Relaxed surfaces of HgIn4Te2Se (P2/m)

Miller indices refer to the conventional cell with roughly a = 7.3 Å, b = 4.4 Å, c = 7.7 Å, beta = 109.5°. A slab's termination, or an adsorbate's site, needn't be the most stable one. Unless it was free, the lattice is the bulk crystal's, which may come from another functional.

A (10-1) slab (2 Hg, 8 In, 2 Se and 4 Te atoms), relaxed in RPBE with the first 8 atoms held:
16
Lattice="4.4872 0 0 0 8.8379 0 0 0 23.9832" pbc="T T F"
In 0 0.284 10.48
Se 2.244 2.399 10.484
In 0 4.514 10.487
Te 2.244 6.818 10.484
In 2.244 2.606 13.496
Te 0 0.378 13.647
Hg 0 4.797 13.647
In 2.244 6.988 13.798
Hg 0 0.041 7.234
Te 0 4.433 7.36
In 2.244 6.639 7.386
In 2.244 2.282 7.599
In 0 0.503 16.699
In 0 5.125 16.8
Se 2.244 7.356 16.851
Te 2.244 2.567 17.019

A (10-1) slab (2 Hg, 8 In, 2 Se and 4 Te atoms), relaxed in RPBE with the first 8 atoms held:
16
Lattice="4.4872 0 0 0 8.8379 0 0 0 23.9832" pbc="T T F"
Hg 0 0.041 5.984
Te 0 4.433 6.11
In 2.244 6.639 6.136
In 2.244 2.282 6.349
In 0 0.284 9.23
Se 2.244 2.399 9.234
In 0 4.514 9.237
Te 2.244 6.818 9.234
Hg 0 4.831 12.384
Te 0 0.344 12.453
In 2.244 2.604 12.608
In 2.244 7.007 12.926
In 0 0.468 15.531
In 0 5.056 15.637
Se 2.244 7.374 15.813
Te 2.244 2.605 15.873

A (10-1) slab (2 Hg, 8 In, 2 Se and 4 Te atoms), relaxed in RPBE with the first 8 atoms held:
16
Lattice="4.4872 0 0 0 8.8379 0 0 0 23.9832" pbc="T T F"
Te 2.244 2.567 5.715
In 0 5.125 5.934
Se 2.244 7.356 5.882
In 0 0.503 6.034
In 2.244 6.988 8.935
Te 0 0.378 9.086
Hg 0 4.797 9.086
In 2.244 2.606 9.237
In 0 0.281 12.301
Se 2.244 2.43 12.389
Te 2.244 6.768 12.472
In 0 4.502 12.561
In 2.244 2.209 15.26
In 2.244 6.569 15.577
Hg 0 8.808 15.614
Te 0 4.33 15.672

A (10-1) slab with N added as an adsorbate (4 Hg, 16 In, 1 N, 4 Se and 8 Te atoms), relaxed in RPBE with the first 16 atoms held:
33
Lattice="-8.9744 0 0 -4.4872 -8.8379 0 0 0 23.9832" pbc="T T F"
Hg -8.974 -8.797 5.984
Hg -4.487 -8.797 5.984
Te -8.974 -4.405 6.11
Te -4.487 -4.405 6.11
In -6.731 -2.199 6.136
In -2.244 -2.199 6.136
In -11.218 -6.556 6.349
In -6.731 -6.556 6.349
In -8.974 -8.554 9.23
In -4.487 -8.554 9.23
Se -11.218 -6.439 9.234
Se -6.731 -6.439 9.234
In -8.974 -4.324 9.237
In -4.487 -4.324 9.237
Te -6.731 -2.02 9.234
Te -2.244 -2.02 9.234
Hg -8.99 -3.942 12.247
In -6.714 -6.165 12.427
Hg -4.489 -3.846 12.356
Te -4.516 -8.452 12.469
Te -8.961 -8.458 12.613
In -11.265 -6.191 12.568
In -6.768 -1.786 13.103
In -2.253 -1.783 13.17
In -9.08 -3.884 15.38
In -4.599 -8.149 15.564
In -8.932 -7.767 15.552
Te -6.709 -5.958 15.751
Se -7.507 -1.592 15.922
Te -11.305 -6.247 15.982
Se -2.119 -1.266 16.091
N -3.861 -0.771 16.454
In -5.096 -2.08 17.832

A (10-1) slab with N added as an adsorbate (4 Hg, 16 In, 1 N, 4 Se and 8 Te atoms), relaxed in RPBE with the first 16 atoms held:
33
Lattice="-8.9744 0 0 -4.4872 -8.8379 0 0 0 23.9832" pbc="T T F"
Hg -8.974 -8.797 5.984
Hg -4.487 -8.797 5.984
Te -8.974 -4.405 6.11
Te -4.487 -4.405 6.11
In -6.731 -2.199 6.136
In -2.244 -2.199 6.136
In -11.218 -6.556 6.349
In -6.731 -6.556 6.349
In -8.974 -8.554 9.23
In -4.487 -8.554 9.23
Se -11.218 -6.439 9.234
Se -6.731 -6.439 9.234
In -8.974 -4.324 9.237
In -4.487 -4.324 9.237
Te -6.731 -2.02 9.234
Te -2.244 -2.02 9.234
In -11.231 -6.119 12.129
In -6.662 -6.216 12.283
Te -4.455 -8.444 12.448
Hg -8.864 -4.011 12.353
Hg -4.564 -3.958 12.39
In -2.243 -1.77 12.426
Te -9 -8.383 12.608
In -6.686 -1.824 13.102
In -3.348 -3.531 15.346
In -4.554 -8.411 15.534
In -8.456 -7.88 15.501
In -8.642 -3.942 15.473
Te -6.444 -5.825 15.611
Se -7.331 -1.667 15.957
N -10.554 -4.643 16.154
Se -2.4 -0.993 16.315
Te -10.778 -6.604 16.712

A (10-1) slab with N added as an adsorbate (4 Hg, 16 In, 1 N, 4 Se and 8 Te atoms), relaxed in RPBE with the first 16 atoms held:
33
Lattice="-8.9744 0 0 -4.4872 -8.8379 0 0 0 23.9832" pbc="T T F"
Hg -8.974 -8.797 5.984
Hg -4.487 -8.797 5.984
Te -8.974 -4.405 6.11
Te -4.487 -4.405 6.11
In -6.731 -2.199 6.136
In -2.244 -2.199 6.136
In -11.218 -6.556 6.349
In -6.731 -6.556 6.349
In -8.974 -8.554 9.23
In -4.487 -8.554 9.23
Se -11.218 -6.439 9.234
Se -6.731 -6.439 9.234
In -8.974 -4.324 9.237
In -4.487 -4.324 9.237
Te -6.731 -2.02 9.234
Te -2.244 -2.02 9.234
Hg -4.32 -4.087 12.28
Hg -9.037 -4.18 12.376
In -6.761 -2.015 12.395
Te -4.467 -8.544 12.487
In -11.201 -6.377 12.521
In -6.735 -6.332 12.52
Te -8.939 -8.652 12.58
In -2.139 -1.97 13.113
In -5.2 -4.126 15.301
In -9.352 -8.179 15.509
In -8.822 -3.84 15.514
In -4.438 -8.42 15.608
Te -11.372 -6.124 15.785
Se -1.605 -1.743 15.897
N -6.866 -2.874 16.023
Te -6.869 -6.633 16.075
Se -6.711 -1.175 16.678

A (10-1) slab (4 Hg, 16 In, 4 Se and 8 Te atoms), relaxed in RPBE with the first 16 atoms held:
32
Lattice="-8.9744 0 0 -4.4872 -8.8379 0 0 0 23.9832" pbc="T T F"
Hg -8.974 -8.797 5.984
Hg -4.487 -8.797 5.984
Te -8.974 -4.405 6.11
Te -4.487 -4.405 6.11
In -6.731 -2.199 6.136
In -2.244 -2.199 6.136
In -11.218 -6.556 6.349
In -6.731 -6.556 6.349
In -8.974 -8.554 9.23
In -4.487 -8.554 9.23
Se -11.218 -6.439 9.234
Se -6.731 -6.439 9.234
In -8.974 -4.324 9.237
In -4.487 -4.324 9.237
Te -6.731 -2.02 9.234
Te -2.244 -2.02 9.234
In -11.239 -6.136 12.145
Hg -8.913 -3.925 12.271
Hg -4.546 -3.898 12.324
In -6.671 -6.19 12.434
Te -4.428 -8.432 12.535
Te -9.029 -8.36 12.62
In -6.71 -1.843 12.973
In -2.281 -1.74 12.975
In -2.924 -4.402 15.259
In -8.784 -3.955 15.454
In -4.429 -8.606 15.568
In -8.593 -7.945 15.558
Te -6.583 -5.938 15.78
Se -7.171 -1.819 15.787
Se -2.337 -1.136 15.964
Te -11.133 -7.02 16.733

A (10-1) slab with CO added as an adsorbate (1 C, 4 Hg, 16 In, 1 O, 4 Se and 8 Te atoms), relaxed in RPBE with the first 16 atoms held:
34
Lattice="-8.9744 0 0 -4.4872 -8.8379 0 0 0 23.9832" pbc="T T F"
Te -11.218 -6.271 5.715
Te -6.731 -6.271 5.715
In -8.974 -3.713 5.934
In -4.487 -3.713 5.934
Se -6.731 -1.482 5.882
Se -2.244 -1.482 5.882
In -8.974 -8.334 6.034
In -4.487 -8.334 6.034
In -6.731 -1.85 8.935
In -2.244 -1.85 8.935
Te -8.974 -8.46 9.086
Te -4.487 -8.46 9.086
Hg -8.974 -4.041 9.086
Hg -4.487 -4.041 9.086
In -11.218 -6.232 9.237
In -6.731 -6.232 9.237
In -8.975 -8.559 12.27
In -4.487 -8.559 12.27
Se -11.218 -6.444 12.357
Se -6.731 -6.445 12.361
Te -6.731 -2.018 12.44
Te -2.244 -2.017 12.437
In -8.975 -4.344 12.507
In -4.487 -4.344 12.507
In -11.218 -6.644 15.277
In -6.731 -6.639 15.28
Te -8.976 -4.476 15.572
Te -4.485 -4.476 15.572
In -6.731 -2.248 15.573
In -2.244 -2.243 15.567
Hg -8.974 -0.028 15.555
Hg -4.488 -0.028 15.555
C -11.218 -5.599 19.769
O -11.218 -4.566 20.25

A (10-1) slab with CO added as an adsorbate (1 C, 4 Hg, 16 In, 1 O, 4 Se and 8 Te atoms), relaxed in RPBE with the first 16 atoms held:
34
Lattice="-8.9744 0 0 -4.4872 -8.8379 0 0 0 23.9832" pbc="T T F"
Hg -8.974 -8.797 5.984
Hg -4.487 -8.797 5.984
Te -8.974 -4.405 6.11
Te -4.487 -4.405 6.11
In -6.731 -2.199 6.136
In -2.244 -2.199 6.136
In -11.218 -6.556 6.349
In -6.731 -6.556 6.349
In -8.974 -8.554 9.23
In -4.487 -8.554 9.23
Se -11.218 -6.439 9.234
Se -6.731 -6.439 9.234
In -8.974 -4.324 9.237
In -4.487 -4.324 9.237
Te -6.731 -2.02 9.234
Te -2.244 -2.02 9.234
Hg -4.489 -3.982 12.31
Te -8.978 -8.505 12.441
Te -4.49 -8.449 12.44
Hg -8.978 -3.956 12.376
In -11.199 -6.201 12.561
In -6.756 -6.199 12.553
In -6.745 -1.821 12.943
In -2.234 -1.821 12.949
In -4.487 -8.317 15.491
In -4.477 -3.835 15.465
In -8.966 -8.308 15.564
In -8.954 -3.673 15.613
Se -6.874 -1.409 15.815
Se -2.111 -1.402 15.817
Te -11.303 -6.158 15.863
Te -6.654 -6.145 15.858
C -9.538 -3.613 19.576
O -10.034 -3.596 20.601

A (10-1) slab (4 Hg, 16 In, 4 Se and 8 Te atoms), relaxed in RPBE with the first 16 atoms held:
32
Lattice="-8.9744 0 0 -4.4872 -8.8379 0 0 0 23.9832" pbc="T T F"
Te -11.218 -6.271 5.715
Te -6.731 -6.271 5.715
In -8.974 -3.713 5.934
In -4.487 -3.713 5.934
Se -6.731 -1.482 5.882
Se -2.244 -1.482 5.882
In -8.974 -8.334 6.034
In -4.487 -8.334 6.034
In -6.731 -1.85 8.935
In -2.244 -1.85 8.935
Te -8.974 -8.46 9.086
Te -4.487 -8.46 9.086
Hg -8.974 -4.041 9.086
Hg -4.487 -4.041 9.086
In -11.218 -6.232 9.237
In -6.731 -6.232 9.237
In -8.975 -8.559 12.27
In -4.487 -8.559 12.27
Se -11.218 -6.444 12.357
Se -6.731 -6.445 12.361
Te -6.731 -2.018 12.44
Te -2.244 -2.017 12.437
In -8.975 -4.344 12.507
In -4.487 -4.344 12.507
In -11.218 -6.644 15.277
In -6.731 -6.639 15.28
Te -8.976 -4.476 15.572
Te -4.485 -4.476 15.572
In -6.731 -2.248 15.573
In -2.244 -2.243 15.567
Hg -8.974 -0.028 15.555
Hg -4.488 -0.028 15.555

A (10-1) slab with CO2H added as an adsorbate (1 C, 1 H, 4 Hg, 16 In, 2 O, 4 Se and 8 Te atoms), relaxed in RPBE with the first 16 atoms held:
36
Lattice="-8.9744 0 0 -4.4872 -8.8379 0 0 0 23.9832" pbc="T T F"
Hg -8.974 -8.797 5.984
Hg -4.487 -8.797 5.984
Te -8.974 -4.405 6.11
Te -4.487 -4.405 6.11
In -6.731 -2.199 6.136
In -2.244 -2.199 6.136
In -11.218 -6.556 6.349
In -6.731 -6.556 6.349
In -8.974 -8.554 9.23
In -4.487 -8.554 9.23
Se -11.218 -6.439 9.234
Se -6.731 -6.439 9.234
In -8.974 -4.324 9.237
In -4.487 -4.324 9.237
Te -6.731 -2.02 9.234
Te -2.244 -2.02 9.234
Te -8.951 -8.652 12.441
Te -4.465 -8.411 12.439
In -6.847 -6.204 12.402
Hg -4.316 -4.159 12.437
Hg -9.143 -4.083 12.426
In -6.772 -1.956 12.422
In -11.083 -6.391 12.997
In -2.135 -1.815 13.056
In -4.813 -8.039 15.444
Te -6.968 -6.194 15.651
In -4.785 -3.936 15.738
In -8.998 -8.687 15.905
In -9.081 -3.8 15.914
Se -1.713 -1.418 15.91
Te -11.503 -6.443 16.074
Se -6.897 -2.383 17.497
O -8.993 -4.032 18.44
C -7.988 -3.391 18.756
O -7.611 -3.36 20.058
H -6.81 -2.807 20.123

A (10-1) slab with CO2H added as an adsorbate (1 C, 1 H, 4 Hg, 16 In, 2 O, 4 Se and 8 Te atoms), relaxed in RPBE with the first 16 atoms held:
36
Lattice="-8.9744 0 0 -4.4872 -8.8379 0 0 0 23.9832" pbc="T T F"
Te -11.218 -6.271 5.715
Te -6.731 -6.271 5.715
In -8.974 -3.713 5.934
In -4.487 -3.713 5.934
Se -6.731 -1.482 5.882
Se -2.244 -1.482 5.882
In -8.974 -8.334 6.034
In -4.487 -8.334 6.034
In -6.731 -1.85 8.935
In -2.244 -1.85 8.935
Te -8.974 -8.46 9.086
Te -4.487 -8.46 9.086
Hg -8.974 -4.041 9.086
Hg -4.487 -4.041 9.086
In -11.218 -6.232 9.237
In -6.731 -6.232 9.237
In -4.441 -8.56 12.316
In -9.054 -8.503 12.414
In -8.971 -4.38 12.394
Se -6.514 -6.435 12.521
Se -11.506 -6.265 12.529
Te -6.541 -2.21 12.494
Te -2.377 -2.108 12.889
In -4.582 -4.426 12.974
In -6.768 -6.976 15.348
In -11.216 -6.576 15.424
Hg -8.842 -0.052 15.547
In -6.774 -2.284 15.58
In -2.249 -2.718 15.667
Hg -4.647 -0.104 15.682
Te -8.892 -4.545 15.773
Te -4.584 -4.499 15.972
C -2.055 -1.793 17.792
H -9.646 -3.097 18.062
O -2.753 -0.9 18.215
O -10.106 -2.401 18.586

A (10-1) slab (4 Hg, 16 In, 4 Se and 8 Te atoms), relaxed in RPBE with the first 16 atoms held:
32
Lattice="-8.9744 0 0 -4.4872 -8.8379 0 0 0 23.9832" pbc="T T F"
Hg -8.974 -8.797 5.984
Hg -4.487 -8.797 5.984
Te -8.974 -4.405 6.11
Te -4.487 -4.405 6.11
In -6.731 -2.199 6.136
In -2.244 -2.199 6.136
In -11.218 -6.556 6.349
In -6.731 -6.556 6.349
In -8.974 -8.554 9.23
In -4.487 -8.554 9.23
Se -11.218 -6.439 9.234
Se -6.731 -6.439 9.234
In -8.974 -4.324 9.237
In -4.487 -4.324 9.237
Te -6.731 -2.02 9.234
Te -2.244 -2.02 9.234
Hg -4.369 -4.195 12.269
Hg -9.015 -4.127 12.346
In -6.743 -6.31 12.387
Te -8.943 -8.6 12.471
Te -4.461 -8.577 12.489
In -6.661 -2.022 12.711
In -11.17 -6.381 12.89
In -2.21 -1.964 12.883
In -4.697 -4.229 15.365
In -4.822 -8.292 15.458
In -8.771 -3.666 15.522
In -8.996 -8.649 15.563
Se -6.367 -1.988 15.756
Se -1.956 -1.594 15.833
Te -6.892 -6.347 15.993
Te -11.384 -6.768 16.064

A (10-1) slab with O added as an adsorbate (4 Hg, 16 In, 1 O, 4 Se and 8 Te atoms), relaxed in RPBE with the first 16 atoms held:
33
Lattice="-8.9744 0 0 -4.4872 -8.8379 0 0 0 23.9832" pbc="T T F"
Te -11.218 -6.271 5.715
Te -6.731 -6.271 5.715
In -8.974 -3.713 5.934
In -4.487 -3.713 5.934
Se -6.731 -1.482 5.882
Se -2.244 -1.482 5.882
In -8.974 -8.334 6.034
In -4.487 -8.334 6.034
In -6.731 -1.85 8.935
In -2.244 -1.85 8.935
Te -8.974 -8.46 9.086
Te -4.487 -8.46 9.086
Hg -8.974 -4.041 9.086
Hg -4.487 -4.041 9.086
In -11.218 -6.232 9.237
In -6.731 -6.232 9.237
In -8.974 -8.583 12.284
In -4.488 -8.583 12.284
Se -6.731 -6.476 12.313
Se -11.218 -6.506 12.393
Te -2.244 -2.037 12.427
In -8.906 -4.277 12.453
In -4.556 -4.277 12.453
Te -6.731 -1.949 12.543
In -6.731 -6.472 15.125
In -11.218 -6.312 15.112
In -2.244 -2.391 15.492
Hg -8.552 -8.824 15.616
Hg -4.91 -8.824 15.616
Te -8.987 -4.568 15.62
Te -4.474 -4.568 15.62
In -6.731 -1.501 15.855
O -11.217 -8.145 15.995

A (10-1) slab with O added as an adsorbate (4 Hg, 16 In, 1 O, 4 Se and 8 Te atoms), relaxed in RPBE with the first 16 atoms held:
33
Lattice="-8.9744 0 0 -4.4872 -8.8379 0 0 0 23.9832" pbc="T T F"
Hg -8.974 -8.797 5.984
Hg -4.487 -8.797 5.984
Te -8.974 -4.405 6.11
Te -4.487 -4.405 6.11
In -6.731 -2.199 6.136
In -2.244 -2.199 6.136
In -11.218 -6.556 6.349
In -6.731 -6.556 6.349
In -8.974 -8.554 9.23
In -4.487 -8.554 9.23
Se -11.218 -6.439 9.234
Se -6.731 -6.439 9.234
In -8.974 -4.324 9.237
In -4.487 -4.324 9.237
Te -6.731 -2.02 9.234
Te -2.244 -2.02 9.234
Te -8.992 -8.507 12.431
Te -4.47 -8.507 12.431
Hg -8.915 -4.021 12.423
Hg -4.546 -4.021 12.423
In -6.731 -6.241 12.455
In -2.244 -1.859 12.783
In -11.218 -6.286 12.913
In -6.731 -1.826 13.199
In -8.736 -8.289 15.465
In -4.726 -8.289 15.465
Te -6.731 -6.028 15.723
In -9.254 -3.656 15.769
In -4.207 -3.656 15.769
Se -2.244 -1.341 15.864
Se -6.731 -1.069 15.916
Te -11.218 -6.775 16.196
O -11.218 -4.704 16.217

A (10-1) slab with H added as an adsorbate (1 H, 4 Hg, 16 In, 4 Se and 8 Te atoms), relaxed in RPBE with the first 16 atoms held:
33
Lattice="-8.9744 0 0 -4.4872 -8.8379 0 0 0 23.9832" pbc="T T F"
Hg -8.974 -8.797 5.984
Hg -4.487 -8.797 5.984
Te -8.974 -4.405 6.11
Te -4.487 -4.405 6.11
In -6.731 -2.199 6.136
In -2.244 -2.199 6.136
In -11.218 -6.556 6.349
In -6.731 -6.556 6.349
In -8.974 -8.554 9.23
In -4.487 -8.554 9.23
Se -11.218 -6.439 9.234
Se -6.731 -6.439 9.234
In -8.974 -4.324 9.237
In -4.487 -4.324 9.237
Te -6.731 -2.02 9.234
Te -2.244 -2.02 9.234
In -11.172 -6.238 12.144
Hg -8.919 -3.977 12.331
Hg -4.543 -4.02 12.288
Te -8.972 -8.502 12.485
Te -4.489 -8.421 12.462
In -6.786 -6.237 12.638
In -2.236 -1.871 12.844
In -6.73 -1.777 12.954
In -4.584 -3.763 15.411
In -8.859 -3.647 15.447
In -4.582 -8.403 15.491
Te -6.563 -6.17 15.849
Se -1.981 -1.593 15.782
In -8.867 -8.493 15.88
Se -7.009 -1.431 15.855
Te -11.357 -6.103 16.082
H -11.682 -6.23 17.726

A (10-1) slab with OH added as an adsorbate (1 H, 4 Hg, 16 In, 1 O, 4 Se and 8 Te atoms), relaxed in RPBE with the first 16 atoms held:
34
Lattice="-8.9744 0 0 -4.4872 -8.8379 0 0 0 23.9832" pbc="T T F"
Hg -8.974 -8.797 5.984
Hg -4.487 -8.797 5.984
Te -8.974 -4.405 6.11
Te -4.487 -4.405 6.11
In -6.731 -2.199 6.136
In -2.244 -2.199 6.136
In -11.218 -6.556 6.349
In -6.731 -6.556 6.349
In -8.974 -8.554 9.23
In -4.487 -8.554 9.23
Se -11.218 -6.439 9.234
Se -6.731 -6.439 9.234
In -8.974 -4.324 9.237
In -4.487 -4.324 9.237
Te -6.731 -2.02 9.234
Te -2.244 -2.02 9.234
Te -4.487 -8.477 12.433
Te -8.974 -8.447 12.438
Hg -8.974 -3.968 12.4
Hg -4.487 -3.962 12.518
In -11.237 -6.182 12.593
In -6.712 -6.182 12.593
In -6.708 -1.821 12.96
In -2.266 -1.821 12.96
In -8.974 -8.317 15.54
In -4.487 -8.325 15.546
In -8.974 -3.762 15.639
Te -11.232 -6.097 15.804
Te -6.717 -6.097 15.804
Se -6.708 -1.457 15.811
Se -2.266 -1.457 15.811
In -4.487 -3.752 16.169
O -4.487 -3.801 18.227
H -4.487 -2.908 18.611

A (10-1) slab with OH added as an adsorbate (1 H, 4 Hg, 16 In, 1 O, 4 Se and 8 Te atoms), relaxed in RPBE with the first 16 atoms held:
34
Lattice="-8.9744 0 0 -4.4872 -8.8379 0 0 0 23.9832" pbc="T T F"
Te -11.218 -6.271 5.715
Te -6.731 -6.271 5.715
In -8.974 -3.713 5.934
In -4.487 -3.713 5.934
Se -6.731 -1.482 5.882
Se -2.244 -1.482 5.882
In -8.974 -8.334 6.034
In -4.487 -8.334 6.034
In -6.731 -1.85 8.935
In -2.244 -1.85 8.935
Te -8.974 -8.46 9.086
Te -4.487 -8.46 9.086
Hg -8.974 -4.041 9.086
Hg -4.487 -4.041 9.086
In -11.218 -6.232 9.237
In -6.731 -6.232 9.237
In -4.413 -8.577 12.294
In -9.054 -8.519 12.338
Se -6.522 -6.503 12.408
In -8.932 -4.44 12.363
Te -6.692 -2.069 12.407
Se -11.427 -6.41 12.523
Te -2.275 -2.041 12.514
In -4.56 -4.383 12.626
In -6.712 -6.829 15.268
In -2.199 -2.762 15.286
Hg -13.357 -8.773 15.524
In -11.243 -6.508 15.459
In -6.772 -2.114 15.504
Hg -9.078 -8.782 15.581
Te -8.865 -4.428 15.664
Te -4.582 -4.33 15.735
O -2.137 -1.246 16.754
H -2.035 -1.653 17.633

A (10-1) slab (4 Hg, 16 In, 4 Se and 8 Te atoms), relaxed in RPBE with the first 16 atoms held:
32
Lattice="-8.9744 0 0 -4.4872 -8.8379 0 0 0 23.9832" pbc="T T F"
Te -11.218 -6.271 5.715
Te -6.731 -6.271 5.715
In -8.974 -3.713 5.934
In -4.487 -3.713 5.934
Se -6.731 -1.482 5.882
Se -2.244 -1.482 5.882
In -8.974 -8.334 6.034
In -4.487 -8.334 6.034
In -6.731 -1.85 8.935
In -2.244 -1.85 8.935
Te -8.974 -8.46 9.086
Te -4.487 -8.46 9.086
Hg -8.974 -4.041 9.086
Hg -4.487 -4.041 9.086
In -11.218 -6.232 9.237
In -6.731 -6.232 9.237
In -4.487 -8.554 12.29
In -8.976 -8.577 12.361
Se -11.448 -6.341 12.393
Se -6.501 -6.338 12.391
In -8.976 -4.359 12.41
Te -6.632 -2.116 12.5
Te -2.341 -2.117 12.498
In -4.486 -4.338 12.83
In -11.226 -6.686 15.285
In -6.717 -6.685 15.281
Te -8.971 -4.565 15.535
In -6.775 -2.287 15.629
In -2.193 -2.291 15.628
Hg -8.974 -0.056 15.559
Hg -4.482 -0.101 15.626
Te -4.485 -4.491 15.795

A (10-1) slab (6 Hg, 24 In, 6 Se and 12 Te atoms), relaxed in r2SCAN+rVV10 with the first 24 atoms held:
48
Lattice="4.2917 0 0 0 17.1159 0 0 0 32.4064" pbc="T T F"
In 2.146 2.579 13.192
In 2.146 11.137 13.192
Te 0 0.341 13.312
Hg 0 4.62 13.312
Te 0 8.899 13.312
Hg 0 13.178 13.312
In 2.146 6.662 13.432
In 2.146 15.22 13.432
In 0 4.895 16.228
In 0 13.453 16.228
Te 2.146 2.651 16.323
Se 2.146 6.93 16.323
Te 2.146 11.209 16.323
Se 2.146 15.488 16.323
In 0 0.407 16.417
In 0 8.965 16.417
In 2.146 7.199 19.214
In 2.146 15.757 19.214
Hg 0 0.682 19.334
Te 0 4.961 19.334
Hg 0 9.24 19.334
Te 0 13.519 19.334
In 2.146 2.724 19.454
In 2.146 11.282 19.454
In 2.146 6.494 7.125
In 2.146 1.932 7.28
Te 0 4.207 7.279
Hg 0 8.771 7.258
Te 0 13.011 7.338
In 2.146 11.005 7.434
Hg 0 16.592 7.47
Se 2.146 2.111 10.169
Te 2.146 6.644 10.179
In 0 0.218 10.342
In 0 4.336 10.265
In 0 8.854 10.255
Se 2.146 10.903 10.277
In 0 12.969 10.268
Te 2.146 15.179 10.272
In 0 0.792 22.174
In 0 9.678 22.215
In 0 5.236 22.345
In 0 13.624 22.324
Se 2.146 2.636 22.469
Te 2.146 7.353 22.544
Se 2.146 11.75 22.535
Te 2.146 15.677 22.746
In 2.146 4.596 24.588
